Relaxed surfaces of MnSiO3 (P21/c)

Miller indices refer to the conventional cell with roughly a = 9.6 Å, b = 9.2 Å, c = 5.3 Å, beta = 103.3°. A slab's termination, or an adsorbate's site, needn't be the most stable one. Unless it was free, the lattice is the bulk crystal's, which may come from another functional.

A (110) slab with H added as an adsorbate (1 H, 16 Mn, 48 O and 16 Si atoms, net moment 1 μB), relaxed in r2SCAN with the first 60 atoms held:
81
Lattice="5.3296 0 0 2.0545 13.1529 0 0 0 26.9561" pbc="T T F"
O 2.21 2.198 5.886
O 5.902 8.775 5.886
Mn 1.588 3.999 6.404
O 6.001 5.956 6.414
Mn 5.28 10.576 6.404
O 4.364 12.532 6.415
Si 2.318 0.955 6.86
Si 6.01 7.531 6.86
O 5.208 3.323 7.31
O 3.57 9.9 7.311
Mn 4.516 5.207 7.698
Mn 2.879 11.784 7.7
O 0.933 0.926 7.862
O 3.612 1.153 7.883
O 4.625 7.503 7.863
O 1.975 7.729 7.882
Si 5.006 1.974 8.159
O 2.656 4.437 8.156
Si 3.368 8.551 8.16
O 6.348 11.015 8.157
O 4.906 2.314 9.739
Si 2.26 4.768 9.675
O 6.067 5.444 9.694
O 3.268 8.89 9.739
Si 5.95 11.345 9.676
O 4.426 12.018 9.693
O 3.438 5.836 10.145
O 7.127 12.414 10.148
Mn 3.194 1.642 10.512
Mn 1.555 8.219 10.514
O 2.273 3.555 10.756
O 5.963 10.132 10.757
Si 4.927 5.832 10.854
Si 3.288 12.408 10.854
O 1.582 0.745 11.334
O 5.273 7.322 11.335
Mn 0.538 2.605 11.554
Mn 4.229 9.183 11.554
O 4.954 4.678 11.987
O 3.315 11.254 11.987
O 4.067 1.901 12.467
O 2.428 8.477 12.468
Mn 3.153 3.972 12.899
Mn 6.843 10.549 12.899
O 2.109 5.833 13.121
O 5.8 12.411 13.122
Si 4.094 0.747 13.601
Si 2.454 7.323 13.601
O 1.418 3.024 13.698
O 5.109 9.601 13.699
Mn 5.826 4.936 13.94
Mn 4.188 11.513 13.941
O 0.254 0.742 14.308
O 3.943 7.32 14.31
O 4.114 4.265 14.715
O 2.475 10.841 14.715
O 2.955 1.137 14.762
Si 1.432 1.81 14.779
O 1.315 7.712 14.762
Si 5.122 8.387 14.779
O 1.029 2.159 16.289
Si 3.912 4.657 16.271
O 4.72 8.829 16.273
Si 2.207 11.137 16.292
O 2.501 5.467 16.373
O 6.183 12.097 16.478
Mn 4.492 1.51 16.706
O 5.185 5.605 16.7
O 3.486 12.091 16.746
O 3.803 3.321 17.172
Mn 3.15 8.117 17.261
O 2.025 9.865 17.25
Si 1.303 5.625 17.523
Si 4.904 12.361 17.495
O 3 0.752 17.928
Mn 2.071 2.674 18.038
O 1.581 7.148 18.044
Mn 5.715 8.847 18.087
O 1.376 4.403 18.538
O 5.086 11.275 18.717
H 4.298 11.045 19.221

A (110) slab with H added as an adsorbate (1 H, 16 Mn, 48 O and 16 Si atoms, net moment 1 μB), relaxed in r2SCAN with the first 60 atoms held:
81
Lattice="5.3296 0 0 2.0545 13.1529 0 0 0 26.9561" pbc="T T F"
O 2.21 2.198 5.886
O 5.902 8.775 5.886
Mn 1.588 3.999 6.404
O 6.001 5.956 6.414
Mn 5.28 10.576 6.404
O 4.364 12.532 6.415
Si 2.318 0.955 6.86
Si 6.01 7.531 6.86
O 5.208 3.323 7.31
O 3.57 9.9 7.311
Mn 4.516 5.207 7.698
Mn 2.879 11.784 7.7
O 0.933 0.926 7.862
O 3.612 1.153 7.883
O 4.625 7.503 7.863
O 1.975 7.729 7.882
Si 5.006 1.974 8.159
O 2.656 4.437 8.156
Si 3.368 8.551 8.16
O 6.348 11.015 8.157
O 4.906 2.314 9.739
Si 2.26 4.768 9.675
O 6.067 5.444 9.694
O 3.268 8.89 9.739
Si 5.95 11.345 9.676
O 4.426 12.018 9.693
O 3.438 5.836 10.145
O 7.127 12.414 10.148
Mn 3.194 1.642 10.512
Mn 1.555 8.219 10.514
O 2.273 3.555 10.756
O 5.963 10.132 10.757
Si 4.927 5.832 10.854
Si 3.288 12.408 10.854
O 1.582 0.745 11.334
O 5.273 7.322 11.335
Mn 0.538 2.605 11.554
Mn 4.229 9.183 11.554
O 4.954 4.678 11.987
O 3.315 11.254 11.987
O 4.067 1.901 12.467
O 2.428 8.477 12.468
Mn 3.153 3.972 12.899
Mn 6.843 10.549 12.899
O 2.109 5.833 13.121
O 5.8 12.411 13.122
Si 4.094 0.747 13.601
Si 2.454 7.323 13.601
O 1.418 3.024 13.698
O 5.109 9.601 13.699
Mn 5.826 4.936 13.94
Mn 4.188 11.513 13.941
O 0.254 0.742 14.308
O 3.943 7.32 14.31
O 4.114 4.265 14.715
O 2.475 10.841 14.715
O 2.955 1.137 14.762
Si 1.432 1.81 14.779
O 1.315 7.712 14.762
Si 5.122 8.387 14.779
O 1.031 2.164 16.287
Si 3.954 4.558 16.292
O 4.709 8.829 16.272
Si 2.246 11.181 16.287
O 2.59 5.459 16.489
O 6.251 12.175 16.474
Mn 4.529 1.362 16.705
O 5.26 5.477 16.731
O 3.561 12.102 16.656
O 3.808 3.213 17.147
Mn 3.115 8.158 17.241
O 2.023 9.873 17.22
Si 1.343 5.383 17.56
Si 4.936 12.289 17.554
O 3.027 0.695 17.975
Mn 2.111 2.475 18.073
Mn 5.527 9.388 18.127
O 1.67 6.895 18.246
O 1.389 4.198 18.59
O 5.045 11.186 18.664
H 1.149 7.149 19.024

A (110) slab (16 Mn, 48 O and 16 Si atoms), relaxed in r2SCAN with the first 60 atoms held:
80
Lattice="5.3296 0 0 2.0545 13.1529 0 0 0 26.9561" pbc="T T F"
O 2.21 2.198 5.886
O 5.902 8.775 5.886
Mn 1.588 3.999 6.404
O 6.001 5.956 6.414
Mn 5.28 10.576 6.404
O 4.364 12.532 6.415
Si 2.318 0.955 6.86
Si 6.01 7.531 6.86
O 5.208 3.323 7.31
O 3.57 9.9 7.311
Mn 4.516 5.207 7.698
Mn 2.879 11.784 7.7
O 0.933 0.926 7.862
O 3.612 1.153 7.883
O 4.625 7.503 7.863
O 1.975 7.729 7.882
Si 5.006 1.974 8.159
O 2.656 4.437 8.156
Si 3.368 8.551 8.16
O 6.348 11.015 8.157
O 4.906 2.314 9.739
Si 2.26 4.768 9.675
O 6.067 5.444 9.694
O 3.268 8.89 9.739
Si 5.95 11.345 9.676
O 4.426 12.018 9.693
O 3.438 5.836 10.145
O 7.127 12.414 10.148
Mn 3.194 1.642 10.512
Mn 1.555 8.219 10.514
O 2.273 3.555 10.756
O 5.963 10.132 10.757
Si 4.927 5.832 10.854
Si 3.288 12.408 10.854
O 1.582 0.745 11.334
O 5.273 7.322 11.335
Mn 0.538 2.605 11.554
Mn 4.229 9.183 11.554
O 4.954 4.678 11.987
O 3.315 11.254 11.987
O 4.067 1.901 12.467
O 2.428 8.477 12.468
Mn 3.153 3.972 12.899
Mn 6.843 10.549 12.899
O 2.109 5.833 13.121
O 5.8 12.411 13.122
Si 4.094 0.747 13.601
Si 2.454 7.323 13.601
O 1.418 3.024 13.698
O 5.109 9.601 13.699
Mn 5.826 4.936 13.94
Mn 4.188 11.513 13.941
O 0.254 0.742 14.308
O 3.943 7.32 14.31
O 4.114 4.265 14.715
O 2.475 10.841 14.715
O 2.955 1.137 14.762
Si 1.432 1.81 14.779
O 1.315 7.712 14.762
Si 5.122 8.387 14.779
O 1.03 2.143 16.297
Si 4 4.608 16.294
O 4.722 8.72 16.298
Si 2.366 11.185 16.294
O 5.383 5.441 16.586
O 2.734 5.649 16.578
O 3.751 12.014 16.581
O 6.432 12.228 16.581
Mn 4.498 1.376 16.753
Mn 2.862 7.951 16.754
O 3.802 3.258 17.142
O 2.167 9.835 17.143
Si 1.359 5.629 17.593
Si 5.054 12.206 17.593
O 3.016 0.629 18.038
O 1.379 7.205 18.039
Mn 2.095 2.584 18.051
Mn 5.789 9.161 18.052
O 1.471 4.385 18.568
O 5.166 10.963 18.568

A (110) slab (16 Mn, 48 O and 16 Si atoms), relaxed in HSE06+D4 with the first 60 atoms held:
80
Lattice="5.3296 0 0 2.0545 13.1529 0 0 0 26.9561" pbc="T T F"
O 2.21 2.198 5.886
O 5.902 8.775 5.886
Mn 1.588 3.999 6.404
O 6.001 5.956 6.414
Mn 5.28 10.576 6.404
O 4.364 12.532 6.415
Si 2.318 0.955 6.86
Si 6.01 7.531 6.86
O 5.208 3.323 7.31
O 3.57 9.9 7.311
Mn 4.516 5.207 7.698
Mn 2.879 11.784 7.7
O 0.933 0.926 7.862
O 3.612 1.153 7.883
O 4.625 7.503 7.863
O 1.975 7.729 7.882
Si 5.006 1.974 8.159
O 2.656 4.437 8.156
Si 3.368 8.551 8.16
O 6.348 11.015 8.157
O 4.906 2.314 9.739
Si 2.26 4.768 9.675
O 6.067 5.444 9.694
O 3.268 8.89 9.739
Si 5.95 11.345 9.676
O 4.426 12.018 9.693
O 3.438 5.836 10.145
O 7.127 12.414 10.148
Mn 3.194 1.642 10.512
Mn 1.555 8.219 10.514
O 2.273 3.555 10.756
O 5.963 10.132 10.757
Si 4.927 5.832 10.854
Si 3.288 12.408 10.854
O 1.582 0.745 11.334
O 5.273 7.322 11.335
Mn 0.538 2.605 11.554
Mn 4.229 9.183 11.554
O 4.954 4.678 11.987
O 3.315 11.254 11.987
O 4.067 1.901 12.467
O 2.428 8.477 12.468
Mn 3.153 3.972 12.899
Mn 6.843 10.549 12.899
O 2.109 5.833 13.121
O 5.8 12.411 13.122
Si 4.094 0.747 13.601
Si 2.454 7.323 13.601
O 1.418 3.024 13.698
O 5.109 9.601 13.699
Mn 5.826 4.936 13.94
Mn 4.188 11.513 13.941
O 0.254 0.742 14.308
O 3.943 7.32 14.31
O 4.114 4.265 14.715
O 2.475 10.841 14.715
O 2.955 1.137 14.762
Si 1.432 1.81 14.779
O 1.315 7.712 14.762
Si 5.122 8.387 14.779
O 1.026 2.135 16.289
Si 4.008 4.605 16.287
O 4.718 8.713 16.29
Si 2.37 11.182 16.287
O 5.399 5.429 16.559
O 2.748 5.649 16.58
O 3.762 12.005 16.558
O 6.44 12.225 16.581
Mn 4.481 1.366 16.718
Mn 2.844 7.943 16.718
O 3.811 3.258 17.131
O 2.174 9.835 17.131
Si 1.362 5.63 17.58
Si 5.054 12.206 17.581
O 3.011 0.624 18.02
Mn 2.096 2.594 18.031
O 1.374 7.201 18.021
Mn 5.788 9.17 18.031
O 1.463 4.396 18.561
O 5.155 10.973 18.561

A (110) slab with H added as an adsorbate (1 H, 16 Mn, 48 O and 16 Si atoms, net moment 1 μB), relaxed in HSE06+D4 with the first 60 atoms held:
81
Lattice="5.3296 0 0 2.0545 13.1529 0 0 0 26.9561" pbc="T T F"
O 2.21 2.198 5.886
O 5.902 8.775 5.886
Mn 1.588 3.999 6.404
O 6.001 5.956 6.414
Mn 5.28 10.576 6.404
O 4.364 12.532 6.415
Si 2.318 0.955 6.86
Si 6.01 7.531 6.86
O 5.208 3.323 7.31
O 3.57 9.9 7.311
Mn 4.516 5.207 7.698
Mn 2.879 11.784 7.7
O 0.933 0.926 7.862
O 3.612 1.153 7.883
O 4.625 7.503 7.863
O 1.975 7.729 7.882
Si 5.006 1.974 8.159
O 2.656 4.437 8.156
Si 3.368 8.551 8.16
O 6.348 11.015 8.157
O 4.906 2.314 9.739
Si 2.26 4.768 9.675
O 6.067 5.444 9.694
O 3.268 8.89 9.739
Si 5.95 11.345 9.676
O 4.426 12.018 9.693
O 3.438 5.836 10.145
O 7.127 12.414 10.148
Mn 3.194 1.642 10.512
Mn 1.555 8.219 10.514
O 2.273 3.555 10.756
O 5.963 10.132 10.757
Si 4.927 5.832 10.854
Si 3.288 12.408 10.854
O 1.582 0.745 11.334
O 5.273 7.322 11.335
Mn 0.538 2.605 11.554
Mn 4.229 9.183 11.554
O 4.954 4.678 11.987
O 3.315 11.254 11.987
O 4.067 1.901 12.467
O 2.428 8.477 12.468
Mn 3.153 3.972 12.899
Mn 6.843 10.549 12.899
O 2.109 5.833 13.121
O 5.8 12.411 13.122
Si 4.094 0.747 13.601
Si 2.454 7.323 13.601
O 1.418 3.024 13.698
O 5.109 9.601 13.699
Mn 5.826 4.936 13.94
Mn 4.188 11.513 13.941
O 0.254 0.742 14.308
O 3.943 7.32 14.31
O 4.114 4.265 14.715
O 2.475 10.841 14.715
O 2.955 1.137 14.762
Si 1.432 1.81 14.779
O 1.315 7.712 14.762
Si 5.122 8.387 14.779
O 1.018 2.149 16.281
Si 3.894 4.652 16.262
O 4.714 8.824 16.264
Si 2.192 11.133 16.283
O 2.479 5.455 16.365
O 6.165 12.089 16.469
Mn 4.463 1.505 16.661
O 5.161 5.605 16.688
O 3.47 12.089 16.736
O 3.797 3.317 17.154
Mn 3.122 8.095 17.225
O 2.017 9.865 17.237
Si 1.275 5.62 17.512
Si 4.886 12.357 17.485
O 2.991 0.743 17.914
Mn 2.062 2.681 18.02
O 1.552 7.139 18.027
Mn 5.709 8.858 18.086
O 1.341 4.407 18.529
O 5.058 11.273 18.706
H 4.267 11.036 19.198
